Relaxed point defects in CeFeGe2 (Immm)

Each is one defect in a periodic cell, named by the atoms that it adds and removes. Nearby atoms may have rearranged, and its site needn't be the most stable one. Unless it was free, the lattice is the bulk crystal's, which may come from another functional.

One Fe vacancy (Ce24Fe23Ge48, net moment 0.6 μB), relaxed in r2SCAN:
95
Lattice="-4.3465 0 -8.7953 0 -15.873 0 -13.0394 31.7461 0" pbc="T T T"
Ge -6.488 -9.233 -8.784
Ce -8.717 -4.577 -8.793
Ge -8.791 -1.298 -8.783
Ge -13.15 14.58 -8.792
Ge -15.224 22.511 -8.783
Ce -4.307 -11.392 -8.637
Ge -6.555 -3.076 -7.389
Ge -10.811 3.066 -7.383
Ge -6.53 3.068 -7.396
Ge -15.263 12.808 -7.396
Ge -10.915 12.765 -7.388
Ge -15.097 18.968 -7.378
Ce -4.337 -7.862 -6.703
Ce -13.044 7.922 -6.68
Ce -8.697 7.927 -6.682
Fe -6.469 -5.541 -6.584
Fe -8.746 -2.411 -6.612
Fe -4.393 -2.341 -6.616
Fe -8.628 2.325 -6.617
Fe -10.915 5.528 -6.576
Fe -6.547 5.525 -6.568
Fe -10.815 10.299 -6.574
Fe -13.095 13.476 -6.62
Fe -12.967 18.209 -6.612
Fe -15.261 21.413 -6.565
Fe -15.164 26.206 -6.585
Ce -6.5 0.021 -6.503
Ce -15.217 15.903 -6.509
Ce -10.872 15.862 -6.512
Ge -4.304 -4.817 -5.812
Ge -8.732 4.817 -5.813
Ge -12.99 11.01 -5.803
Ge -8.653 11.002 -5.797
Ge -13.091 20.69 -5.817
Ge -4.381 -10.786 -5.688
Ce -2.236 -12.51 -4.425
Ge -2.249 -9.214 -4.392
Ce -6.496 -3.372 -4.398
Ge -4.336 -1.287 -4.366
Ge -8.692 1.264 -4.388
Ce -6.523 3.373 -4.426
Ge -10.97 6.627 -4.388
Ge -6.623 6.662 -4.403
Ge -10.784 9.191 -4.395
Ge -6.385 9.227 -4.406
Ce -10.834 12.494 -4.392
Ge -13.035 14.594 -4.404
Ge -8.681 14.591 -4.401
Ge -13.048 17.139 -4.383
Ce -10.912 19.225 -4.391
Ge -15.155 25.095 -4.402
Ce -15.176 28.376 -4.402
Ge -4.358 1.219 -4.305
Ge -4.3 -4.86 -2.995
Ge -8.741 4.837 -3.014
Ge -4.393 4.847 -2.969
Ge -8.652 11.005 -2.994
Ge -12.995 26.869 -2.999
Ge -13.103 20.675 -2.935
Ce -6.525 -0.011 -2.266
Ce -2.168 -0.004 -2.273
Ce -10.854 15.859 -2.297
Fe -2.227 -10.335 -2.2
Fe -2.124 -5.558 -2.221
Fe -4.399 -2.415 -2.162
Fe -4.283 2.386 -2.164
Fe -6.584 5.542 -2.223
Fe -10.818 10.302 -2.22
Fe -6.467 10.319 -2.223
Fe -13.091 13.468 -2.193
Fe -8.741 13.474 -2.178
Fe -12.981 18.268 -2.167
Fe -8.632 18.25 -2.177
Fe -10.931 21.38 -2.198
Ce -8.695 7.923 -2.115
Ce -4.339 7.929 -2.118
Ce -13.043 23.777 -2.108
Ge -2.212 -3.089 -1.403
Ge -6.469 3.072 -1.412
Ge -2.11 3.095 -1.397
Ge -10.91 12.778 -1.406
Ge -6.569 12.774 -1.399
Ge -10.818 18.936 -1.38
Ge -2.182 -6.673 -0.003
Ce -0.03 -4.572 -0.006
Ge -0.066 -1.283 -0.014
Ge -4.254 1.265 -0.005
Ce -4.337 4.579 -0.007
Ge -6.512 6.668 0.001
Ge -6.526 9.209 -0.002
Ce -8.731 11.293 -0.002
Ge -12.937 17.098 -0.045
Ge -8.568 17.146 -0.001
Ce -8.63 20.448 -0.025
Ge -10.872 25.069 -0.006
